Relaxed structures from a DFT study of one Fe atom on free-standing monolayer h-BN with a Stone-Wales defect

They can include metastable forms and reference structures, such as a clean host or a free molecule. Learned potentials proposed many of the starting structures, and made any amorphous part.

A slab (B36FeN36), relaxed in r2SCAN+rVV10:
73
Lattice="14.9964 0 0 -7.4982 12.9873 0 0 0 14" pbc="T T F"
B 6.844 8.918 5.547
N 6.819 10.339 5.468
N 5.592 8.225 5.626
N 8.116 8.248 5.65
B 4.353 8.974 5.707
B 8.001 11.111 5.703
N 6.873 6.087 5.834
B 5.611 6.797 5.772
B 8.125 6.809 5.792
N 3.102 8.279 5.803
B 9.34 9.021 5.775
N 4.351 10.417 5.768
N -5.692 10.483 5.847
B 5.606 11.096 5.756
N 4.36 6.1 5.887
N 9.377 6.101 5.921
B 3.113 6.84 5.878
B 10.609 6.855 5.932
N -4.404 8.306 5.892
B 1.862 9.022 5.909
B 6.882 4.654 6.016
N -3.136 6.144 6.016
N 1.863 6.143 5.985
B -1.894 6.88 6.014
B 0.613 6.874 5.99
N -1.907 8.326 5.995
N 0.605 8.316 5.953
B -3.167 9.047 5.995
B -0.65 9.039 6.016
N 1.871 10.465 5.994
B 3.138 11.17 5.986
N 5.627 3.946 6.125
N 8.14 3.938 6.103
B 4.374 4.673 6.077
B 9.392 4.658 6.067
N -0.639 6.164 6.06
N -3.191 10.494 6.122
N -0.652 10.479 6.104
B 0.618 11.184 6.112
B 9.432 0.335 6.232
B 8.152 2.498 6.212
N 10.647 3.942 6.194
N 3.124 3.982 6.246
B 1.879 4.718 6.185
B 11.875 4.702 6.153
B -4.467 11.215 6.182
B -1.916 11.194 6.189
N 5.771 12.485 6.172
N 0.648 12.621 6.214
N 3.213 12.607 6.181
B 6.876 0.349 6.269
B 12.024 0.307 6.313
N 6.886 1.79 6.266
N 9.42 1.779 6.263
B 5.626 2.51 6.272
B 10.683 2.49 6.309
N -1.872 4.011 6.312
B -0.627 4.736 6.252
N -1.903 12.633 6.3
B 4.33 0.362 6.424
N 4.364 1.808 6.422
N 0.634 4.036 6.371
B 7.268 12.475 6.384
N 11.958 1.772 6.485
B 3.125 2.561 6.484
N -4.459 12.644 6.527
B 13.137 2.611 6.692
N 1.887 1.897 6.814
B 0.638 2.677 6.844
B 1.866 0.448 6.933
N -0.631 2.159 7.282
N -6.905 12.89 7.461
Fe -0.393 0.922 8.532

A slab (B36FeN36), relaxed in r2SCAN+rVV10:
73
Lattice="14.9964 0 0 -7.4982 12.9873 0 0 0 14" pbc="T T F"
Fe -6.232 12.741 5.652
N 6.783 10.274 6.691
B 5.54 11.026 6.784
B 7.969 11.082 6.775
N 5.654 12.458 6.868
B 7.11 12.623 6.941
B 6.831 8.888 6.975
N 4.294 10.366 6.958
N 8.11 8.229 7.139
B 3.089 11.145 7.141
B 11.973 0.276 7.179
N 5.581 8.21 7.154
B 4.328 8.945 7.157
B 9.327 9.002 7.223
N -5.732 10.471 7.168
N 3.159 12.591 7.2
B 8.14 6.8 7.34
N 1.826 10.457 7.311
B 9.402 0.329 7.37
N 9.399 6.087 7.45
B 5.624 6.81 7.43
N -4.412 8.294 7.415
N 3.087 8.282 7.422
B 1.837 9.021 7.448
B -4.525 11.239 7.448
B 0.577 11.188 7.409
N 0.608 12.628 7.424
N 12.016 1.718 7.468
N 9.441 1.767 7.473
B 10.73 2.457 7.507
B 9.43 4.64 7.53
N 6.889 6.093 7.454
B 10.629 6.835 7.492
B -3.19 9.055 7.504
N -3.239 10.518 7.508
N -0.696 10.493 7.498
B -1.962 11.217 7.529
B 6.844 0.363 7.55
N 6.897 1.798 7.631
B 8.177 2.492 7.564
N 8.171 3.933 7.571
N 10.696 3.911 7.574
B 6.913 4.663 7.609
N -3.111 6.112 7.637
N -1.929 8.332 7.609
N 0.584 8.329 7.626
B -0.677 9.05 7.579
N -4.575 12.72 7.65
N -1.957 12.662 7.579
B 4.28 0.409 7.721
B 13.267 2.44 7.742
B 11.934 4.648 7.678
N 4.384 6.144 7.689
B -1.894 6.882 7.704
B 3.126 6.875 7.688
N 0.258 0.583 7.753
B 5.657 2.53 7.789
N -1.797 3.922 7.84
N 5.659 3.972 7.793
B 0.611 6.901 7.826
B 1.738 0.642 7.934
N 4.387 1.838 7.917
B 4.42 4.728 7.893
N -0.64 6.179 7.878
N 1.883 6.205 7.935
N -0.374 1.876 7.98
B -0.607 4.74 8.015
B 3.209 2.632 8.179
N 3.183 4.064 8.166
B 1.923 4.796 8.167
N 1.968 1.979 8.348
B 0.735 2.712 8.279
N 0.664 4.118 8.292

A slab (B36FeN36, net moment 2 μB), relaxed in r2SCAN+rVV10:
73
Lattice="14.9964 0 0 -7.4982 12.9873 0 0 0 14" pbc="T T F"
Fe 13.945 0.081 5.287
N 6.785 10.242 7.125
B 5.547 10.989 7.183
B 7.952 11.07 7.237
N 5.656 12.446 7.163
B 7.201 12.588 7.253
B 6.834 8.855 7.404
N 4.303 10.346 7.395
B 11.964 0.264 7.546
N -5.737 10.468 7.523
N 5.585 8.186 7.595
N 8.115 8.209 7.551
B 4.335 8.923 7.604
B 9.329 8.996 7.598
B 3.094 11.123 7.557
N 3.164 12.571 7.591
N 1.834 10.438 7.729
B 9.404 0.311 7.772
N 12.023 1.698 7.824
N 9.407 6.069 7.841
B 8.147 6.78 7.754
N -4.408 8.282 7.775
B -4.525 11.245 7.806
B 0.582 11.17 7.817
N 0.616 12.61 7.834
N 9.448 1.749 7.871
B 10.735 2.441 7.885
N 10.704 3.892 7.948
B 9.437 4.622 7.923
N 6.897 6.074 7.889
B 5.63 6.787 7.877
B 10.636 6.821 7.861
N 3.095 8.264 7.869
B -3.186 9.044 7.863
B 1.843 9.002 7.876
N -3.237 10.506 7.865
N -0.689 10.475 7.893
B -1.959 11.201 7.918
B 6.849 0.344 7.97
B 8.183 2.474 7.98
N 8.179 3.915 7.988
B 6.92 4.643 8.044
B 11.945 4.63 8.037
N -3.104 6.095 7.998
N -1.925 8.316 7.979
N 0.59 8.311 8.037
B -0.672 9.032 7.969
N -1.947 12.643 7.997
B 4.282 0.384 8.15
N 0.289 0.568 8.066
N 6.907 1.78 8.06
B 13.289 2.419 8.077
N 4.391 6.125 8.144
B -1.887 6.865 8.074
B 3.133 6.855 8.134
N -4.555 12.704 8.061
B 5.665 2.509 8.229
N -1.787 3.901 8.188
N 5.669 3.953 8.24
B 0.616 6.882 8.234
B 1.755 0.62 8.277
N -0.356 1.852 8.295
B 4.428 4.707 8.343
N -0.635 6.161 8.259
N 4.399 1.818 8.355
B -0.6 4.72 8.383
N 1.887 6.187 8.363
B 3.217 2.609 8.597
B 0.743 2.688 8.63
N 3.19 4.044 8.602
B 1.927 4.774 8.583
N 1.973 1.957 8.713
N 0.666 4.094 8.67

A slab (B36FeN36, net moment 2 μB), relaxed in r2SCAN+rVV10:
73
Lattice="14.9964 0 0 -7.4982 12.9873 0 0 0 14" pbc="T T F"
Fe -6.226 12.729 5.652
N 6.789 10.264 6.692
B 5.546 11.015 6.784
B 7.975 11.071 6.775
N 5.66 12.448 6.868
B 7.116 12.612 6.941
B 6.837 8.878 6.977
N 4.3 10.355 6.959
N 8.117 8.218 7.142
B 3.095 11.135 7.142
B 11.979 0.266 7.179
N 5.588 8.2 7.157
B 4.334 8.935 7.159
B 9.334 8.992 7.225
N -5.725 10.46 7.169
N 3.166 12.58 7.199
B 8.147 6.79 7.343
N 1.833 10.447 7.312
B 9.408 0.319 7.37
B 5.631 6.8 7.434
N -4.406 8.284 7.418
N 3.093 8.271 7.425
B -4.519 11.228 7.449
B 0.584 11.178 7.411
N 0.615 12.618 7.424
N 12.022 1.708 7.468
N 9.447 1.757 7.473
B 10.736 2.447 7.507
B 9.436 4.63 7.531
N 6.895 6.083 7.456
N 9.406 6.077 7.452
B 10.636 6.825 7.494
B -3.184 9.045 7.507
B 1.843 9.011 7.451
N -3.233 10.508 7.509
N -0.689 10.483 7.5
B -1.956 11.207 7.531
B 6.851 0.353 7.55
N 6.903 1.788 7.632
B 8.183 2.482 7.565
N 8.177 3.923 7.573
N 10.702 3.901 7.575
B 6.919 4.653 7.612
N -3.105 6.102 7.64
N -1.923 8.322 7.613
N 0.59 8.319 7.631
B -0.671 9.04 7.582
N -1.951 12.652 7.58
B 4.286 0.399 7.722
B 13.273 2.43 7.742
B 11.941 4.638 7.68
N 4.39 6.134 7.694
B -1.887 6.872 7.708
B 3.133 6.865 7.693
N -4.569 12.71 7.65
N 0.264 0.573 7.752
B 5.663 2.52 7.79
N -1.791 3.912 7.842
N 5.666 3.962 7.796
B 0.617 6.891 7.831
B 1.744 0.632 7.933
N 4.393 1.828 7.918
B 4.427 4.718 7.897
N -0.634 6.169 7.882
N 1.889 6.196 7.94
N -0.367 1.866 7.981
B -0.601 4.73 8.019
B 3.216 2.622 8.181
N 3.19 4.054 8.169
B 1.929 4.786 8.172
N 1.975 1.969 8.348
B 0.741 2.702 8.281
N 0.67 4.108 8.295

A slab (B36FeN36, net moment 2 μB), relaxed in r2SCAN+rVV10:
73
Lattice="14.9964 0 0 -7.4982 12.9873 0 0 0 14" pbc="T T F"
N 1.167 0.329 5.743
Fe 14.217 0.583 6.122
B -6.869 12.156 6.06
B 2.07 0.619 6.868
N 5.456 12.525 7.031
B 8.068 10.875 7.056
N -0.624 1.979 7.349
N -4.38 12.669 7.313
N 6.8 10.353 7.436
B 5.542 11.131 7.379
B 11.824 0.333 7.46
N 1.9 1.905 7.499
N -5.653 10.402 7.51
B -4.417 11.205 7.487
N 11.862 1.8 7.605
B 0.625 2.612 7.596
B 13.112 2.571 7.648
B 4.35 0.38 7.679
N 3.083 12.622 7.746
N 4.357 1.821 7.847
B 10.617 2.517 7.841
N 4.331 10.441 7.776
N -3.181 10.488 7.769
B -1.919 11.198 7.85
B 3.085 11.18 7.831
N -1.911 12.64 7.834
B 6.841 0.369 7.928
B 9.344 0.362 7.871
N 9.357 1.805 7.899
B 3.119 2.571 7.858
B -3.168 9.043 7.949
B 6.821 8.977 7.877
B 9.345 8.997 7.877
N 0.591 12.633 7.937
N 6.852 1.81 7.989
B 5.603 2.531 8.011
B 8.108 2.526 8.006
N -1.903 3.991 7.953
N 0.613 4.009 7.978
N 10.606 3.962 7.993
B -0.65 4.71 8.037
B 11.847 4.699 8.033
N -4.405 8.302 8.018
N 8.089 8.288 7.995
B 4.336 9.018 8.015
N -0.671 10.477 7.971
N 1.836 10.469 7.987
B 0.586 11.193 7.967
N 3.105 3.988 8.123
N 8.104 3.966 8.097
B 1.854 4.715 8.126
B 9.356 4.683 8.088
N -3.154 6.143 8.114
N 9.349 6.13 8.135
N -0.659 6.154 8.149
B 8.097 6.848 8.13
B -1.91 6.874 8.117
B 10.595 6.858 8.103
N -1.919 8.322 8.061
N 0.585 8.316 8.14
N 5.583 8.286 8.085
B -0.665 9.037 8.056
B 1.838 9.031 8.098
N 5.601 3.97 8.153
B 4.353 4.697 8.198
B 6.853 4.686 8.166
N 6.848 6.131 8.201
N 1.845 6.154 8.228
B 0.591 6.873 8.181
B 3.095 6.868 8.23
B 5.594 6.85 8.203
N 3.089 8.309 8.154
N 4.345 6.139 8.257

A slab (B36FeN36), relaxed in r2SCAN+rVV10:
73
Lattice="14.9964 0 0 -7.4982 12.9873 0 0 0 14" pbc="T T F"
N 1.969 1.98 5.654
B 0.736 2.712 5.724
N 0.664 4.119 5.714
B 3.209 2.632 5.826
N 3.184 4.064 5.843
B 1.923 4.797 5.841
N -0.374 1.876 6.02
B -0.607 4.741 5.99
B 1.738 0.642 6.066
N 4.387 1.839 6.088
B 4.42 4.728 6.117
N -0.64 6.179 6.129
N 1.883 6.205 6.076
N 0.257 0.582 6.245
B 5.657 2.53 6.217
N -1.797 3.922 6.163
N 5.659 3.972 6.215
B 0.611 6.901 6.182
B 4.28 0.409 6.282
B 13.267 2.44 6.259
B 11.934 4.648 6.326
N 4.384 6.143 6.323
B -1.894 6.882 6.301
B 3.126 6.874 6.324
N 6.897 1.798 6.374
B 8.177 2.492 6.441
N 8.171 3.933 6.435
N 10.696 3.911 6.429
B 6.913 4.663 6.399
N -3.111 6.112 6.367
N -1.929 8.332 6.396
N 0.584 8.329 6.382
B -0.677 9.05 6.428
N -4.575 12.72 6.351
N -1.957 12.662 6.424
B 6.845 0.363 6.454
N 12.016 1.718 6.533
N 9.441 1.767 6.531
B 10.73 2.457 6.496
B 9.43 4.64 6.476
B 10.629 6.835 6.513
B -3.191 9.055 6.5
N -3.239 10.518 6.495
N -0.696 10.493 6.507
B -1.962 11.217 6.474
B 9.402 0.329 6.634
N 6.889 6.093 6.556
N 9.399 6.087 6.556
B 5.624 6.81 6.581
N -4.412 8.295 6.589
N 3.087 8.281 6.59
B 1.837 9.021 6.562
B -4.525 11.239 6.554
B 0.577 11.188 6.596
N 0.608 12.628 6.58
B 8.14 6.8 6.668
N 1.826 10.457 6.697
B 11.973 0.276 6.823
B 9.327 9.002 6.782
N -5.732 10.471 6.834
N 3.159 12.591 6.805
N 5.581 8.21 6.857
N 8.11 8.229 6.868
B 4.328 8.946 6.854
B 3.089 11.145 6.865
B 6.831 8.888 7.033
N 4.294 10.366 7.05
N 5.654 12.459 7.134
B 7.111 12.623 7.059
B 5.541 11.026 7.221
B 7.969 11.083 7.227
N 6.783 10.275 7.315
Fe -6.23 12.743 8.346

A slab (B36FeN36), relaxed in r2SCAN+rVV10:
73
Lattice="14.9964 0 0 -7.4982 12.9873 0 0 0 14" pbc="T T F"
B 3.138 6.833 5.835
N 3.129 8.273 5.814
N 1.886 6.127 5.883
N 4.39 6.104 5.864
B 5.644 6.818 5.9
B 0.635 6.852 5.929
N 0.629 8.296 5.906
N 5.638 8.257 5.901
B 1.884 9.009 5.881
B 4.383 8.975 5.88
B 4.395 4.668 5.992
N -0.615 6.14 6.036
N 6.895 6.098 5.99
B -0.621 9.016 6.012
N 4.373 10.41 5.984
N 1.885 10.454 5.965
B 3.141 11.164 6.047
N 5.645 3.943 6.063
N 3.142 3.961 6.095
B 1.897 4.698 6.055
B 6.9 4.659 6.062
N -3.108 6.121 6.128
N 9.397 6.1 6.128
B 8.146 6.817 6.077
B 10.637 6.837 6.134
B -1.867 6.855 6.068
N -1.873 8.3 6.061
B 6.883 8.96 6.12
N -0.625 10.458 6.08
B 0.634 11.173 6.066
B 6.891 0.345 6.212
B 9.4 0.341 6.234
N 6.899 1.786 6.207
B 5.644 2.507 6.181
B 8.159 2.501 6.224
N 8.152 3.941 6.168
B -0.607 4.712 6.225
B 9.405 4.658 6.197
N -4.366 8.282 6.17
N 8.139 8.254 6.151
B -3.125 9.016 6.171
B -1.877 11.174 6.214
N 0.645 12.613 6.162
N 3.155 12.608 6.227
N 4.386 1.795 6.298
N 9.417 1.782 6.309
B 3.143 2.538 6.329
N 10.658 3.941 6.317
N 0.654 4.013 6.262
B 11.897 4.682 6.259
B 9.377 8.993 6.272
N -3.137 10.461 6.28
B 5.606 11.068 6.278
N -1.865 12.617 6.268
B 4.39 0.354 6.392
B 10.678 2.496 6.424
N -1.847 3.982 6.373
N 6.86 10.366 6.394
B 11.899 0.323 6.482
N -5.634 10.417 6.542
B -4.391 11.164 6.501
N 5.589 12.481 6.541
N 11.938 1.777 6.644
N -4.36 12.627 6.615
N 1.9 1.865 6.67
B 13.163 2.589 6.779
B 0.682 2.668 6.753
B 1.978 0.45 6.944
B 8.062 11.003 6.939
N -0.546 2.16 7.298
B 6.688 12.822 7.334
N -0.378 0.955 7.996
Fe -6.668 12.51 8.186

A slab (B36FeN36), relaxed in r2SCAN+rVV10:
73
Lattice="14.9964 0 0 -7.4982 12.9873 0 0 0 14" pbc="T T F"
Fe -6.67 12.513 5.814
N -0.379 0.958 6.009
N -0.547 2.162 6.708
B 6.688 12.823 6.67
B 1.977 0.451 7.056
B 8.062 11.004 7.058
B 13.163 2.59 7.23
N 1.9 1.865 7.334
B 0.682 2.668 7.254
N 11.938 1.777 7.363
N -4.36 12.627 7.383
B 11.899 0.323 7.524
N -5.634 10.417 7.454
B -4.391 11.164 7.496
N 5.59 12.482 7.463
B 4.39 0.353 7.607
B 10.678 2.496 7.583
N -1.846 3.982 7.638
N 6.86 10.366 7.602
N 4.386 1.795 7.702
N 9.417 1.781 7.695
B 3.143 2.538 7.673
N 10.658 3.941 7.69
N 0.654 4.012 7.748
B 9.377 8.993 7.724
N -3.137 10.461 7.718
B 5.607 11.068 7.721
N -1.865 12.617 7.731
B 6.891 0.345 7.788
B 9.401 0.341 7.769
N 6.899 1.786 7.793
B 5.644 2.506 7.819
B 8.159 2.501 7.778
N 8.152 3.94 7.834
B -0.607 4.712 7.786
B 9.405 4.657 7.807
B 11.897 4.681 7.751
N -4.366 8.282 7.83
N 8.139 8.253 7.845
B -3.125 9.016 7.829
B -1.877 11.174 7.785
N 0.645 12.613 7.839
N 3.155 12.608 7.776
N 5.645 3.943 7.937
N 3.142 3.961 7.909
B 6.9 4.659 7.937
N -3.108 6.121 7.879
N 9.397 6.1 7.873
B 8.146 6.817 7.921
B 10.637 6.837 7.869
B -1.867 6.855 7.94
N -1.873 8.299 7.943
B 6.883 8.959 7.875
N -0.625 10.458 7.92
B 0.634 11.173 7.934
B 1.897 4.698 7.951
B 4.395 4.668 8.009
N -0.615 6.139 7.975
N 6.895 6.097 8.007
B -0.621 9.016 7.991
N 4.373 10.409 8.015
N 1.885 10.454 8.036
B 3.141 11.164 7.954
N 1.886 6.126 8.123
N 4.39 6.104 8.135
B 5.644 6.817 8.097
B 0.635 6.852 8.078
N 0.629 8.296 8.098
N 5.638 8.256 8.095
B 1.884 9.009 8.121
B 4.383 8.975 8.118
B 3.139 6.833 8.166
N 3.13 8.273 8.186

A slab (B36FeN36, net moment 2 μB), relaxed in r2SCAN+rVV10:
73
Lattice="14.9964 0 0 -7.4982 12.9873 0 0 0 14" pbc="T T F"
N -0.631 1.807 6.035
N 1.878 1.807 6.034
N -6.875 12.621 6.035
B 1.886 0.353 6.077
B 4.378 0.359 6.086
B 6.874 0.361 6.1
B 9.37 0.361 6.099
B 11.865 0.359 6.086
B 14.357 0.353 6.077
N 4.375 1.804 6.084
N 6.873 1.804 6.1
N 9.37 1.804 6.1
N 11.868 1.804 6.085
B 0.624 2.541 6.077
B 3.133 2.531 6.072
B 5.625 2.526 6.096
B 8.122 2.526 6.103
B 10.618 2.526 6.097
B 13.11 2.531 6.073
N -1.877 3.971 6.086
N 0.624 3.98 6.076
N 3.124 3.971 6.084
N 5.623 3.969 6.098
N 8.122 3.969 6.103
N 10.62 3.969 6.099
B -0.627 4.696 6.087
B 1.875 4.696 6.086
B 4.375 4.692 6.095
B 6.873 4.69 6.103
B 9.371 4.69 6.103
B 11.869 4.692 6.097
N -3.126 6.134 6.101
N -0.627 6.136 6.095
N 1.874 6.136 6.094
N 4.373 6.134 6.1
N 6.872 6.133 6.103
N 9.371 6.133 6.104
B -1.877 6.856 6.101
B 0.624 6.856 6.098
B 3.124 6.856 6.099
B 5.623 6.854 6.102
B 8.122 6.854 6.103
B 10.621 6.854 6.103
N -4.375 8.297 6.101
N -1.876 8.298 6.103
N 0.623 8.298 6.102
N 3.123 8.298 6.101
N 5.622 8.297 6.1
N 8.122 8.297 6.099
B -3.125 9.018 6.101
B -0.626 9.019 6.103
B 1.873 9.019 6.102
B 4.372 9.018 6.099
B 6.871 9.016 6.096
B 9.372 9.016 6.097
N -5.624 10.46 6.085
N -3.124 10.46 6.095
N -0.626 10.462 6.102
N 1.872 10.462 6.101
N 4.37 10.46 6.094
N 6.871 10.46 6.085
B -4.371 11.18 6.087
B -1.874 11.183 6.098
B 0.623 11.183 6.102
B 3.121 11.183 6.097
B 5.618 11.18 6.085
B 8.122 11.172 6.073
N -4.366 12.621 6.077
N -1.873 12.626 6.095
N 0.623 12.626 6.101
N 3.12 12.626 6.094
N 5.613 12.621 6.075
Fe 0.625 1.083 7.966

A slab (B36FeN36, net moment 2 μB), relaxed in r2SCAN+rVV10:
73
Lattice="14.9964 0 0 -7.4982 12.9873 0 0 0 14" pbc="T T F"
B 6.869 0.359 5.835
B 9.366 0.359 5.827
B 11.861 0.361 5.843
N 6.869 1.802 5.838
N 9.368 1.802 5.823
N 11.866 1.802 5.83
B 8.118 2.523 5.828
B 10.616 2.524 5.822
B 13.114 2.526 5.833
N -1.88 3.967 5.816
N 0.62 3.968 5.833
N 3.12 3.969 5.841
N 5.619 3.966 5.837
N 8.118 3.966 5.823
N 10.617 3.966 5.814
B -0.63 4.689 5.819
B 1.87 4.689 5.833
B 4.37 4.688 5.834
B 6.868 4.687 5.827
B 9.367 4.688 5.816
B 11.867 4.688 5.812
N -3.129 6.131 5.807
N -0.63 6.131 5.81
N 1.87 6.131 5.821
N 4.369 6.131 5.825
N 6.868 6.13 5.823
N 9.368 6.13 5.814
B -1.879 6.852 5.809
B 0.62 6.853 5.815
B 3.119 6.852 5.823
B 5.619 6.851 5.826
B 8.118 6.85 5.822
B 10.618 6.851 5.812
N -4.379 8.295 5.817
N -1.879 8.295 5.811
N 0.62 8.296 5.815
N 3.119 8.296 5.824
N 5.618 8.294 5.831
N 8.118 8.294 5.83
B -3.129 9.016 5.82
B -0.63 9.017 5.816
B 1.869 9.017 5.822
B 4.368 9.015 5.834
B 6.867 9.011 5.842
B 9.369 9.013 5.834
N -3.128 10.459 5.834
N -0.629 10.46 5.822
N 1.87 10.46 5.825
N 4.369 10.46 5.844
B -1.878 11.182 5.834
B 0.62 11.182 5.824
B 3.118 11.181 5.835
N -1.877 12.624 5.842
N 0.62 12.624 5.826
N 3.118 12.625 5.832
B 4.373 0.359 5.875
B 14.349 0.368 5.91
N -0.631 1.803 5.859
N 1.871 1.81 5.906
N 4.37 1.802 5.877
B 0.623 2.527 5.87
B 3.122 2.527 5.875
B 5.619 2.523 5.851
N -5.628 10.458 5.86
N 6.866 10.457 5.868
B -4.374 11.182 5.871
B 5.615 11.179 5.866
B 8.117 11.161 5.909
N -4.371 12.621 5.907
N 5.615 12.624 5.869
B 1.888 0.369 6.032
N -6.888 12.619 6.023
Fe -6.581 12.791 8.193

A slab (B36FeN36), relaxed in r2SCAN+rVV10:
73
Lattice="14.9964 0 0 -7.4982 12.9873 0 0 0 14" pbc="T T F"
N 6.784 10.245 5.839
B 5.546 10.999 5.911
B 7.938 11.09 6.004
N 5.674 12.437 5.973
B 6.837 8.864 6.113
N 4.302 10.348 6.084
B 7.128 12.565 6.061
B 11.991 0.272 6.251
N 5.588 8.189 6.291
N 8.123 8.225 6.282
B 4.338 8.929 6.298
B 9.336 9.008 6.335
N -5.724 10.487 6.265
B 3.105 11.137 6.257
N 3.181 12.586 6.291
N 1.845 10.452 6.433
B 9.424 0.328 6.461
N 12.037 1.724 6.495
B 8.155 6.796 6.48
N -4.398 8.301 6.496
N -3.216 10.522 6.539
B 0.597 11.186 6.512
B -4.492 11.262 6.477
N 0.633 12.627 6.52
N 0.298 0.668 6.578
N 9.462 1.767 6.559
B 10.748 2.46 6.567
N 10.714 3.913 6.643
B 9.447 4.64 6.633
N 6.905 6.088 6.611
N 9.416 6.088 6.562
B 5.636 6.796 6.594
B 10.644 6.841 6.582
N 3.1 8.272 6.579
B 1.853 9.017 6.588
B -3.173 9.06 6.568
N -0.674 10.491 6.584
B -1.939 11.22 6.593
B 6.87 0.362 6.654
B 8.197 2.49 6.679
B 13.288 2.458 6.736
N 8.19 3.931 6.699
B 11.95 4.655 6.743
N -3.095 6.117 6.715
N -1.913 8.334 6.692
B -0.659 9.049 6.679
N -4.521 12.73 6.674
N -1.926 12.662 6.665
B 4.309 0.407 6.811
N 6.92 1.797 6.757
B 6.931 4.658 6.766
B -1.877 6.885 6.796
N 0.6 8.327 6.76
N -0.337 1.912 6.894
B 5.678 2.525 6.941
N -1.78 3.929 6.886
N 4.398 6.135 6.875
B 3.142 6.868 6.865
B 1.769 0.631 6.952
N 5.68 3.967 6.968
N -0.626 6.181 6.993
B 0.626 6.9 6.972
N 4.41 1.834 7.059
B -0.591 4.741 7.11
B 4.437 4.718 7.081
N 1.897 6.203 7.113
B 3.225 2.616 7.331
B 0.757 2.712 7.33
N 3.198 4.053 7.349
B 1.938 4.791 7.338
N 1.976 1.961 7.442
N 0.673 4.114 7.417
Fe -6.786 11.928 8.161

A slab (B36FeN36), relaxed in r2SCAN+rVV10:
73
Lattice="14.9964 0 0 -7.4982 12.9873 0 0 0 14" pbc="T T F"
N -0.433 1.139 5.885
B 6.308 12.935 5.934
N -0.553 1.96 7.148
N 5.518 12.477 7.1
Fe 0.059 0.013 7.472
B 11.857 0.316 7.451
N 11.911 1.771 7.477
B 13.147 2.544 7.457
B 0.707 2.6 7.526
B 5.592 11.078 7.536
N 1.945 1.85 7.611
B 1.946 0.393 7.669
B 10.663 2.497 7.704
N 6.861 10.391 7.667
B 8.117 11.132 7.702
N 3.138 12.599 7.75
B 9.394 0.34 7.846
N 9.412 1.781 7.815
B 3.181 2.542 7.833
N 10.658 3.939 7.81
N -1.847 3.957 7.759
N 0.666 3.989 7.847
B 11.899 4.674 7.843
N -5.622 10.443 7.82
N 4.369 10.412 7.842
N -4.342 12.631 7.804
B 4.409 0.357 7.879
N 4.416 1.8 7.907
B 8.163 2.505 7.912
N 8.16 3.946 7.943
B -0.599 4.688 7.86
B 9.408 4.663 7.906
N -3.101 6.115 7.937
N 9.403 6.107 7.948
B 10.645 6.836 7.941
N -4.357 8.28 7.935
N 8.142 8.268 7.922
B 6.883 8.967 7.866
B 9.387 8.999 7.888
N -3.119 10.456 7.933
B -4.37 11.18 7.85
B 3.13 11.153 7.855
N -1.847 12.616 7.941
N 0.65 12.609 7.948
B 6.901 0.346 7.952
N 6.912 1.788 7.957
B 5.664 2.513 7.97
N 3.164 3.973 7.975
N 5.661 3.954 8.021
B 1.915 4.694 7.991
B 4.412 4.68 8.047
B 6.91 4.668 8.005
N -0.606 6.122 7.993
N 6.903 6.109 8.024
B -1.857 6.843 7.981
B 8.151 6.827 7.972
N -1.862 8.287 8.007
N 5.636 8.261 7.991
B -3.113 9.01 7.958
B -0.613 9.007 8.037
B 4.385 8.979 7.997
N -0.613 10.45 8.013
N 1.887 10.443 7.994
B -1.863 11.173 7.962
B 0.638 11.167 7.988
N 1.898 6.126 8.098
N 4.4 6.116 8.107
B 0.644 6.842 8.066
B 3.148 6.837 8.115
B 5.65 6.826 8.054
N 0.638 8.284 8.084
N 3.137 8.276 8.101
B 1.889 9.001 8.068

A slab (B36FeN36, net moment 2 μB), relaxed in r2SCAN+rVV10:
73
Lattice="14.9964 0 0 -7.4982 12.9873 0 0 0 14" pbc="T T F"
Fe -0.609 1.434 5.806
B 14.386 0.321 7.959
N -0.61 1.796 7.972
B 1.891 0.337 8.127
B 11.884 0.337 8.129
N 1.89 1.785 8.137
N 11.885 1.785 8.139
B 0.656 2.517 8.086
B 13.119 2.517 8.085
N -1.862 3.953 8.126
N 0.641 3.953 8.127
B -0.611 4.675 8.13
B 6.887 9 8.146
N 6.887 10.442 8.119
B 5.635 11.161 8.122
B 8.139 11.161 8.121
N -6.853 12.602 8.088
N 5.631 12.602 8.089
B 4.389 0.341 8.18
B 6.887 0.342 8.192
B 9.386 0.341 8.182
N 4.389 1.785 8.183
N 6.888 1.785 8.194
N 9.386 1.785 8.185
B 3.142 2.507 8.165
B 5.638 2.507 8.189
B 8.136 2.507 8.189
B 10.633 2.507 8.166
N 3.139 3.95 8.169
N 5.638 3.949 8.186
N 8.137 3.949 8.187
N 10.636 3.95 8.169
B 1.894 4.675 8.155
B 4.39 4.672 8.178
B 6.888 4.671 8.184
B 9.385 4.672 8.177
B 11.881 4.675 8.155
N -3.111 6.115 8.167
N -0.611 6.114 8.153
N 1.889 6.115 8.167
N 4.388 6.114 8.176
N 6.888 6.114 8.176
N 9.387 6.114 8.176
B -1.861 6.837 8.163
B 0.64 6.837 8.164
B 3.14 6.837 8.172
B 5.638 6.836 8.171
B 8.137 6.836 8.171
B 10.635 6.836 8.172
N -4.36 8.278 8.173
N -1.86 8.278 8.174
N 0.639 8.278 8.175
N 3.138 8.278 8.173
N 5.638 8.278 8.161
N 8.137 8.278 8.16
B -3.11 9 8.175
B -0.611 9 8.177
B 1.889 9 8.176
B 4.388 8.999 8.164
B 9.387 8.999 8.163
N -5.608 10.441 8.156
N -3.11 10.442 8.178
N -0.611 10.443 8.185
N 1.888 10.442 8.179
N 4.386 10.441 8.157
B -4.359 11.163 8.165
B -1.86 11.164 8.184
B 0.639 11.164 8.185
B 3.138 11.163 8.167
N -4.359 12.607 8.165
N -1.86 12.607 8.19
N 0.639 12.607 8.191
N 3.137 12.607 8.167
